Relaxed surfaces of Sc5SbSe4 (Immm)

Miller indices refer to the conventional cell with roughly a = 3.9 Å, b = 5.6 Å, c = 19.7 Å. A slab's termination, or an adsorbate's site, needn't be the most stable one. Unless it was free, the lattice is the bulk crystal's, which may come from another functional.

A (105) slab (4 Sb, 20 Sc and 16 Se atoms), relaxed in r2SCAN:
40
Lattice="5.5644 0 0 -2.7822 13.8656 0 0 0 23.4121" pbc="T T F"
Sb 0 8.328 7.025
Se 0 2.704 7.328
Se 0 13.845 7.34
Se 2.782 5.437 7.425
Se 2.782 11.157 7.379
Sc 0 5.482 7.653
Sc 2.782 8.394 7.739
Sc 2.782 2.656 7.827
Sc 0 11.146 7.794
Sc 2.782 13.838 7.859
Sc 0 8.408 10.045
Sc 2.782 0.008 10.109
Sc 0 2.604 10.099
Sc 2.782 11.087 10.109
Sc 2.782 5.539 10.186
Se 2.782 2.742 10.428
Sb 0 5.517 10.412
Se 2.782 8.335 10.404
Se 0 11.131 10.444
Se 2.782 13.783 10.503
Se 0 8.381 12.909
Sb 0 2.78 13
Se 2.782 5.555 12.984
Se 2.782 11.032 12.968
Se 0 13.828 13.008
Sc 2.782 2.759 13.226
Sc 0 5.694 13.313
Sc 2.782 8.289 13.303
Sc 0 11.076 13.303
Sc 2.782 13.755 13.367
Sc 2.782 5.642 15.585
Sc 0 8.325 15.553
Sc 2.782 11.017 15.618
Sc 0 13.77 15.673
Sc 0 2.816 15.76
Se 2.782 2.861 15.987
Se 0 11.006 16.033
Se 0 5.594 16.084
Se 2.782 8.319 16.072
Sb 2.782 13.835 16.387

A (010) slab (4 Sb, 20 Sc and 16 Se atoms), relaxed in r2SCAN with the first 20 atoms held:
40
Lattice="3.924 0 0 0 19.598 0 0 0 23.2465" pbc="T T F"
Sb 0 0 10.232
Sc 1.962 2.096 10.232
Se 0 3.985 10.232
Sc 1.962 5.893 10.232
Se 0 7.82 10.232
Sc 1.962 9.799 10.232
Se 0 11.778 10.232
Sc 1.962 13.705 10.232
Se 0 15.613 10.232
Sc 1.962 17.502 10.232
Sc 0 0 13.014
Se 1.962 1.979 13.014
Sc 0 3.906 13.014
Se 1.962 5.814 13.014
Sc 0 7.703 13.014
Sb 1.962 9.799 13.014
Sc 0 11.895 13.014
Se 1.962 13.784 13.014
Sc 0 15.692 13.014
Se 1.962 17.619 13.014
Sb 1.962 9.799 7.147
Se 1.962 1.963 7.276
Se 1.962 17.635 7.276
Se 1.962 5.793 7.367
Se 1.962 13.805 7.367
Sc 0 0 7.53
Sc 0 7.75 7.647
Sc 0 11.848 7.647
Sc 0 3.86 7.675
Sc 0 15.738 7.675
Sc 1.962 2.049 15.6
Sc 1.962 5.939 15.572
Sc 1.962 13.659 15.572
Sc 1.962 17.549 15.6
Sc 1.962 9.799 15.716
Se 0 4.006 15.879
Se 0 15.592 15.879
Se 0 7.836 15.97
Se 0 11.762 15.97
Sb 0 0 16.1
